Relaxed structures: Pm-3m MgAg(100) on I41/amd ZrSiO4(110)

8 cells of MgAg(100) on 3 of ZrSiO4(110), with [01-1] along [1-10]; the film is strained by +0.5% and −3.3% in the plane and +2.5% along its normal. The learned potential PET-MAD placed the film on the substrate, for up to three pairs of terminations. DFT then relaxed up to 6 Å on each side of the interface, with the rest of the substrate held and the rest of the film rigid, and the same atoms of each slab alone.

The interface (32 Ag, 32 Mg, 96 O, 24 Si and 24 Zr atoms), relaxed in r2SCAN+rVV10:
208
Lattice="-7.8639 5.0422 0 -0.9175 -10.0844 0 0 0 44.8" pbc="T T F"
O -2.27 -8.991 6.594
O -1.866 -6.146 6.58
O -4.586 -3.949 6.594
O -4.182 -1.104 6.58
O -6.901 1.093 6.594
O -6.497 3.938 6.58
Si -2.075 -7.565 7.382
Si -4.39 -2.522 7.382
Si -6.706 2.52 7.382
Zr -6.01 -5.044 7.625
Zr -0.462 -5.044 7.625
Zr -2.777 -0.002 7.625
O -3.428 -7.848 8.325
O -0.733 -7.268 8.339
O -5.744 -2.806 8.325
O -3.048 -2.226 8.339
O -8.059 2.237 8.325
O -5.364 2.816 8.339
O -4.563 -5.456 9.034
O -7.46 -4.624 9.025
O -1.912 -4.624 9.025
O -6.878 -0.414 9.034
O -1.33 -0.414 9.034
O -4.227 0.418 9.025
Si -3.234 -5.042 9.882
Zr -7.165 -2.52 9.854
Zr -1.617 -2.52 9.854
Si -5.55 0.001 9.882
Si -0.001 0.001 9.882
Zr -3.932 2.522 9.854
O -1.053 -8.723 10.742
O -3.094 -6.405 10.737
O -3.369 -3.68 10.742
O -5.409 -1.363 10.737
O -5.684 1.362 10.742
O -7.724 3.679 10.737
O -5.868 -6.407 11.337
O -6.145 -3.678 11.334
O -0.597 -3.678 11.334
O -8.183 -1.365 11.337
O -2.635 -1.365 11.337
O -2.912 1.364 11.334
Zr -2.075 -7.563 12.202
Si -6.007 -5.042 12.202
Si -0.459 -5.042 12.202
Zr -4.391 -2.521 12.202
Si -2.774 0 12.202
Zr -6.706 2.521 12.202
O -7.311 -5.481 13.064
O -1.763 -5.481 13.064
O -4.703 -4.604 13.064
O -4.078 -0.438 13.064
O -7.018 0.438 13.064
O -1.47 0.438 13.064
O -3.545 -7.125 13.676
O -8.469 -2.959 13.676
O -2.921 -2.96 13.676
O -5.861 -2.083 13.676
O -0.312 -2.083 13.676
O -5.236 2.083 13.676
Zr -3.233 -5.042 14.538
Si -7.165 -2.521 14.538
Si -1.616 -2.521 14.538
Zr -5.548 0 14.538
Zr 0 0 14.538
Si -3.932 2.521 14.538
O -4.995 -6.195 15.399
O -7.019 -3.889 15.399
O -1.471 -3.889 15.399
O -7.311 -1.153 15.399
O -1.762 -1.153 15.399
O -3.786 1.153 15.399
O -1.929 -8.932 16.012
O -2.221 -6.195 16.012
O -4.245 -3.889 16.012
O -4.537 -1.153 16.012
O -6.56 1.153 16.012
O -6.852 3.889 16.012
Si -2.075 -7.563 16.873
Zr -6.007 -5.042 16.873
Zr -0.459 -5.042 16.873
Si -4.391 -2.521 16.873
Zr -2.774 0 16.873
Si -6.706 2.521 16.873
O -3.38 -8.002 17.734
O -0.771 -7.125 17.734
O -5.695 -2.959 17.734
O -3.086 -2.083 17.734
O -8.01 2.083 17.734
O -5.402 2.959 17.734
O -4.537 -5.481 18.347
O -7.477 -4.604 18.347
O -1.929 -4.604 18.347
O -6.853 -0.438 18.347
O -1.304 -0.438 18.347
O -4.244 0.438 18.347
Si -3.233 -5.042 19.208
Zr -7.165 -2.521 19.208
Zr -1.616 -2.521 19.208
Si -5.548 0 19.208
Si 0 0 19.208
Zr -3.932 2.521 19.208
O -1.061 -8.716 20.069
O -3.077 -6.404 20.076
O -3.382 -3.675 20.065
O -5.399 -1.367 20.065
O -5.703 1.363 20.076
O -7.719 3.674 20.07
O -5.848 -6.415 20.681
O -6.158 -3.689 20.68
O -0.618 -3.677 20.693
O -8.161 -1.365 20.694
O -2.622 -1.352 20.68
O -2.933 1.374 20.68
Si -6.005 -5.052 21.546
Zr -4.39 -2.521 21.539
Si -2.773 0.011 21.546
Zr -2.061 -7.566 21.553
Si -8.321 0.001 21.553
Zr -6.718 2.525 21.553
O -7.302 -5.528 22.397
O -1.731 -5.508 22.439
O -4.728 -4.602 22.439
O -4.05 -0.439 22.439
O -7.047 0.467 22.439
O -1.475 0.488 22.395
O -3.539 -7.117 23.022
O -2.928 -2.972 22.969
O -5.851 -2.068 22.972
O -5.24 2.079 23.025
O -8.472 -2.953 23.076
O -0.306 -2.087 23.073
Zr -8.78 -5.041 23.819
Zr -3.214 -5.046 23.828
Zr -5.563 0.007 23.826
Si -4.847 -7.562 23.887
Si -7.104 -2.57 23.91
Si -1.675 -2.469 23.905
O -1.876 -1.048 24.645
O -6.902 -3.99 24.652
O -4.952 -6.235 24.838
O -1.616 -3.825 24.802
O -7.161 -1.213 24.806
O -3.82 1.197 24.837
Mg -5.67 -4.614 26.118
Mg -3.087 -0.402 26.115
Mg -4.831 -7.548 26.586
Mg -1.666 -7.037 26.695
Mg -2.337 -3.907 26.653
Mg -6.427 -1.108 26.654
Mg -7.087 2.026 26.697
Mg -8.765 -5.028 26.887
Ag -4.377 -2.501 27.893
Ag -3.677 -5.667 28.242
Ag -5.074 0.655 28.24
Ag -6.658 -6.183 28.273
Ag -7.419 -3.104 28.31
Ag -1.336 -1.909 28.307
Ag -2.091 1.167 28.269
Ag -8.311 0.017 28.367
Mg -1.678 -6.966 29.936
Mg -7.073 1.954 29.936
Mg -4.833 -7.549 29.979
Mg -8.767 -5.028 29.962
Mg -5.524 -4.332 29.951
Mg -2.461 -3.782 29.966
Mg -6.291 -1.228 29.964
Mg -3.227 -0.677 29.953
Ag -2.868 -8.808 31.652
Ag -6.8 -6.287 31.652
Ag -3.622 -5.657 31.652
Ag -7.554 -3.136 31.652
Ag -4.375 -2.506 31.652
Ag -1.197 -1.875 31.652
Ag -8.307 0.015 31.652
Ag -5.129 0.646 31.652
Mg -4.834 -7.548 33.336
Mg -1.656 -6.918 33.336
Mg -8.766 -5.027 33.336
Mg -5.588 -4.396 33.336
Mg -2.409 -3.766 33.336
Mg -6.341 -1.245 33.336
Mg -3.163 -0.615 33.336
Mg -7.095 1.906 33.336
Ag -2.87 -8.809 34.994
Ag -6.802 -6.288 34.994
Ag -3.623 -5.657 34.994
Ag -7.555 -3.136 34.994
Ag -4.377 -2.506 34.994
Ag -1.199 -1.876 34.994
Ag -8.309 0.015 34.994
Ag -5.13 0.645 34.994
Mg -4.835 -7.549 36.694
Mg -1.657 -6.918 36.694
Mg -8.767 -5.027 36.694
Mg -5.589 -4.397 36.694
Mg -2.411 -3.767 36.694
Mg -6.343 -1.246 36.694
Mg -3.164 -0.616 36.694
Mg -7.096 1.906 36.694
Ag -2.871 -8.808 38.298
Ag -6.803 -6.287 38.298
Ag -3.625 -5.656 38.298
Ag -7.557 -3.135 38.298
Ag -4.378 -2.505 38.298
Ag -1.2 -1.875 38.298
Ag -8.31 0.016 38.298
Ag -5.132 0.646 38.298

The strained slab of Pm-3m MgAg(100) alone (32 Ag and 32 Mg atoms), relaxed in r2SCAN+rVV10:
64
Lattice="-7.8639 5.0422 0 -0.9175 -10.0844 0 0 0 25.6" pbc="T T F"
Mg -4.823 -7.539 6.918
Mg -1.643 -6.911 6.918
Mg -8.755 -5.019 6.918
Mg -5.575 -4.388 6.918
Mg -2.398 -3.759 6.916
Mg -6.33 -1.237 6.919
Mg -3.15 -0.608 6.917
Mg -7.081 1.913 6.918
Ag -2.858 -8.8 8.526
Ag -6.789 -6.278 8.527
Ag -3.608 -5.649 8.526
Ag -7.542 -3.13 8.527
Ag -4.362 -2.498 8.528
Ag -1.184 -1.87 8.526
Ag -8.297 0.024 8.526
Ag -5.114 0.652 8.526
Mg -4.822 -7.54 10.248
Mg -1.643 -6.91 10.248
Mg -8.755 -5.02 10.248
Mg -5.575 -4.389 10.248
Mg -2.397 -3.759 10.248
Mg -6.329 -1.237 10.248
Mg -3.15 -0.608 10.248
Mg -7.082 1.913 10.248
Ag -2.856 -8.801 11.952
Ag -6.788 -6.28 11.952
Ag -3.609 -5.65 11.952
Ag -7.541 -3.129 11.952
Ag -4.363 -2.498 11.952
Ag -1.185 -1.868 11.952
Ag -8.295 0.023 11.952
Ag -5.117 0.653 11.952
Mg -4.822 -7.541 13.636
Mg -1.644 -6.91 13.636
Mg -8.754 -5.019 13.636
Mg -5.575 -4.389 13.636
Mg -2.397 -3.759 13.636
Mg -6.329 -1.238 13.636
Mg -3.151 -0.608 13.636
Mg -7.083 1.913 13.636
Ag -2.857 -8.801 15.294
Ag -6.789 -6.28 15.294
Ag -3.611 -5.65 15.294
Ag -7.543 -3.129 15.294
Ag -4.365 -2.499 15.294
Ag -1.186 -1.868 15.294
Ag -8.296 0.022 15.294
Ag -5.118 0.653 15.294
Mg -4.823 -7.541 16.994
Mg -1.645 -6.911 16.994
Mg -8.755 -5.02 16.994
Mg -5.577 -4.39 16.994
Mg -2.398 -3.76 16.994
Mg -6.33 -1.238 16.994
Mg -3.152 -0.608 16.994
Mg -7.084 1.913 16.994
Ag -2.859 -8.8 18.598
Ag -6.791 -6.279 18.598
Ag -3.612 -5.649 18.598
Ag -7.544 -3.128 18.598
Ag -4.366 -2.498 18.598
Ag -1.188 -1.867 18.598
Ag -8.298 0.024 18.598
Ag -5.119 0.654 18.598

The interface (32 Ag, 32 Mg, 96 O, 24 Si and 24 Zr atoms), relaxed in r2SCAN+rVV10:
208
Lattice="-7.8639 5.0422 0 -0.9175 -10.0844 0 0 0 46.08" pbc="T T F"
O -2.27 -8.991 7.075
O -1.866 -6.146 7.061
O -4.586 -3.949 7.075
O -4.182 -1.104 7.061
O -6.901 1.093 7.075
O -6.497 3.938 7.061
Si -2.075 -7.565 7.863
Si -4.39 -2.522 7.863
Si -6.706 2.52 7.863
Zr -6.01 -5.044 8.106
Zr -0.462 -5.044 8.106
Zr -2.777 -0.002 8.106
O -3.428 -7.848 8.806
O -0.733 -7.268 8.82
O -5.744 -2.806 8.806
O -3.048 -2.226 8.82
O -8.059 2.237 8.806
O -5.364 2.816 8.82
O -4.563 -5.456 9.515
O -7.46 -4.624 9.506
O -1.912 -4.624 9.506
O -6.878 -0.414 9.515
O -1.33 -0.414 9.515
O -4.227 0.418 9.506
Zr -7.165 -2.52 10.335
Zr -1.617 -2.52 10.335
Zr -3.932 2.522 10.335
Si -3.234 -5.042 10.362
Si -5.55 0.001 10.362
Si -0.001 0.001 10.362
O -1.053 -8.723 11.223
O -3.094 -6.405 11.218
O -3.369 -3.68 11.223
O -5.409 -1.363 11.218
O -5.684 1.362 11.223
O -7.724 3.679 11.218
O -5.868 -6.407 11.817
O -6.145 -3.678 11.815
O -0.597 -3.678 11.815
O -8.183 -1.365 11.817
O -2.635 -1.365 11.817
O -2.912 1.364 11.815
Zr -2.075 -7.563 12.683
Si -6.007 -5.042 12.683
Si -0.459 -5.042 12.683
Zr -4.391 -2.521 12.683
Si -2.774 0 12.683
Zr -6.706 2.521 12.683
O -7.311 -5.481 13.544
O -1.763 -5.481 13.544
O -4.703 -4.604 13.544
O -4.078 -0.438 13.544
O -7.018 0.438 13.544
O -1.47 0.438 13.544
O -3.545 -7.125 14.157
O -8.469 -2.959 14.157
O -2.921 -2.96 14.157
O -5.861 -2.083 14.157
O -0.312 -2.083 14.157
O -5.236 2.083 14.157
Zr -3.233 -5.042 15.018
Si -7.165 -2.521 15.018
Si -1.616 -2.521 15.018
Zr -5.548 0 15.018
Zr 0 0 15.018
Si -3.932 2.521 15.018
O -4.995 -6.195 15.88
O -7.019 -3.889 15.88
O -1.471 -3.889 15.88
O -7.311 -1.153 15.88
O -1.762 -1.153 15.88
O -3.786 1.153 15.88
O -1.929 -8.932 16.492
O -2.221 -6.195 16.492
O -4.245 -3.889 16.492
O -4.537 -1.153 16.492
O -6.56 1.153 16.492
O -6.852 3.889 16.492
Si -2.075 -7.563 17.354
Zr -6.007 -5.042 17.354
Zr -0.459 -5.042 17.354
Si -4.391 -2.521 17.354
Zr -2.774 0 17.354
Si -6.706 2.521 17.354
O -3.38 -8.002 18.215
O -0.771 -7.125 18.215
O -5.695 -2.959 18.215
O -3.086 -2.083 18.215
O -8.01 2.083 18.215
O -5.402 2.959 18.215
O -4.537 -5.481 18.828
O -7.477 -4.604 18.828
O -1.929 -4.604 18.828
O -6.853 -0.438 18.828
O -1.304 -0.438 18.828
O -4.244 0.438 18.828
Si -3.233 -5.042 19.689
Zr -7.165 -2.521 19.689
Zr -1.616 -2.521 19.689
Si -5.548 0 19.689
Si 0 0 19.689
Zr -3.932 2.521 19.689
O -1.059 -8.716 20.547
O -3.38 -3.675 20.547
O -5.407 -1.368 20.548
O -5.693 1.368 20.55
O -3.088 -6.406 20.555
O -7.72 3.677 20.553
O -5.86 -6.405 21.168
O -6.16 -3.681 21.172
O -0.616 -3.674 21.17
O -8.177 -1.361 21.167
O -2.622 -1.363 21.154
O -2.919 1.364 21.162
Zr -2.067 -7.567 22.029
Si -6.011 -5.045 22.036
Si -0.462 -5.039 22.026
Zr -4.39 -2.525 22.021
Si -2.764 -0.002 22.018
Zr -6.707 2.526 22.032
O -7.323 -5.486 22.892
O -1.769 -5.475 22.894
O -4.689 -4.612 22.885
O -4.086 -0.44 22.863
O -6.998 0.438 22.86
O -1.443 0.433 22.865
O -3.496 -7.208 23.527
O -8.504 -2.894 23.543
O -2.95 -2.893 23.499
O -5.816 -2.152 23.529
O -5.262 2.144 23.527
O -0.256 -2.176 23.564
Zr -3.232 -5.042 24.311
Zr -5.545 0.001 24.275
Zr -0.013 -0.002 24.328
Si -7.159 -2.522 24.433
Si -1.633 -2.506 24.431
Si -3.915 2.498 24.424
O -4.792 -6.172 25.238
O -7.166 -3.932 25.241
O -7.119 -1.076 25.195
O -1.617 -1.069 25.187
O -3.972 1.069 25.21
O -1.724 -3.916 25.264
Ag -3.464 -0.068 27.24
Ag -5.881 -3.782 27.316
Ag -2.974 -3.14 27.331
Ag -1.362 -9.332 27.393
Ag -2.057 -6.322 27.409
Ag -6.834 -0.384 27.389
Ag -7.384 2.64 27.36
Ag -5.363 -6.758 27.48
Mg -4.793 -1.802 28.927
Mg -3.32 -8.153 29.003
Mg -0.89 -4.296 29.019
Mg -7.94 -2.44 29.023
Mg -1.611 -1.222 28.993
Mg -5.527 1.319 29.001
Mg -7.268 -5.55 29.06
Mg -4.013 -4.959 29.067
Ag -1.353 -9.361 30.737
Ag -5.271 -6.861 30.697
Ag -2.059 -6.246 30.746
Ag -5.984 -3.682 30.735
Ag -6.753 -0.551 30.709
Ag -3.58 0.054 30.734
Ag -2.847 -3.053 30.756
Ag -7.507 2.596 30.771
Mg -3.288 -8.115 32.404
Mg -7.22 -5.594 32.404
Mg -4.042 -4.964 32.404
Mg -0.864 -4.334 32.404
Mg -7.974 -2.443 32.404
Mg -4.796 -1.812 32.404
Mg -1.617 -1.182 32.404
Mg -5.549 1.339 32.404
Ag -1.322 -9.376 34.088
Ag -5.255 -6.855 34.088
Ag -2.076 -6.224 34.088
Ag -6.008 -3.703 34.088
Ag -2.83 -3.073 34.088
Ag -6.762 -0.552 34.088
Ag -3.583 0.078 34.088
Ag -7.515 2.599 34.088
Mg -3.288 -8.117 35.731
Mg -7.22 -5.595 35.731
Mg -4.042 -4.965 35.731
Mg -0.864 -4.335 35.731
Mg -7.974 -2.444 35.731
Mg -4.796 -1.814 35.731
Mg -1.617 -1.184 35.731
Mg -5.549 1.338 35.731
Ag -1.322 -9.375 37.431
Ag -5.254 -6.854 37.431
Ag -2.076 -6.223 37.431
Ag -6.008 -3.702 37.431
Ag -2.829 -3.072 37.431
Ag -6.761 -0.551 37.431
Ag -3.583 0.079 37.431
Ag -7.515 2.6 37.431
Mg -3.289 -8.116 39.02
Mg -7.221 -5.594 39.02
Mg -4.043 -4.964 39.02
Mg -0.865 -4.334 39.02
Mg -7.975 -2.443 39.02
Mg -4.797 -1.813 39.02
Mg -1.618 -1.183 39.02
Mg -5.55 1.339 39.02

The strained slab of Pm-3m MgAg(100) alone (32 Ag and 32 Mg atoms), relaxed in r2SCAN+rVV10:
64
Lattice="-7.8639 5.0422 0 -0.9175 -10.0844 0 0 0 25.6" pbc="T T F"
Ag -1.296 -9.395 6.97
Ag -5.227 -6.873 6.97
Ag -2.049 -6.243 6.97
Ag -5.981 -3.722 6.97
Ag -2.803 -3.092 6.97
Ag -6.735 -0.571 6.97
Ag -3.556 0.06 6.97
Ag -7.488 2.581 6.97
Mg -3.261 -8.134 8.579
Mg -7.193 -5.613 8.579
Mg -4.015 -4.983 8.579
Mg -0.836 -4.353 8.579
Mg -7.947 -2.462 8.579
Mg -4.768 -1.831 8.579
Mg -1.59 -1.201 8.579
Mg -5.522 1.32 8.579
Ag -1.295 -9.395 10.316
Ag -5.227 -6.874 10.316
Ag -2.049 -6.243 10.316
Ag -5.981 -3.722 10.316
Ag -2.802 -3.092 10.316
Ag -6.734 -0.571 10.316
Ag -3.556 0.059 10.316
Ag -7.488 2.58 10.316
Mg -3.261 -8.134 11.972
Mg -7.193 -5.613 11.972
Mg -4.014 -4.983 11.972
Mg -0.836 -4.353 11.972
Mg -7.946 -2.462 11.972
Mg -4.768 -1.832 11.972
Mg -1.59 -1.201 11.972
Mg -5.521 1.32 11.972
Ag -1.295 -9.395 13.656
Ag -5.227 -6.874 13.656
Ag -2.048 -6.244 13.656
Ag -5.98 -3.723 13.656
Ag -2.802 -3.092 13.656
Ag -6.734 -0.571 13.656
Ag -3.555 0.059 13.656
Ag -7.487 2.58 13.656
Mg -3.261 -8.136 15.3
Mg -7.193 -5.615 15.3
Mg -4.014 -4.984 15.3
Mg -0.836 -4.354 15.3
Mg -7.946 -2.463 15.3
Mg -4.768 -1.833 15.3
Mg -1.589 -1.203 15.3
Mg -5.521 1.318 15.3
Ag -1.294 -9.394 17
Ag -5.226 -6.873 17
Ag -2.048 -6.243 17
Ag -5.98 -3.722 17
Ag -2.801 -3.091 17
Ag -6.733 -0.57 17
Ag -3.555 0.06 17
Ag -7.487 2.581 17
Mg -3.261 -8.135 18.589
Mg -7.193 -5.614 18.589
Mg -4.015 -4.983 18.589
Mg -0.837 -4.353 18.589
Mg -7.947 -2.462 18.589
Mg -4.769 -1.832 18.589
Mg -1.59 -1.202 18.589
Mg -5.522 1.319 18.589
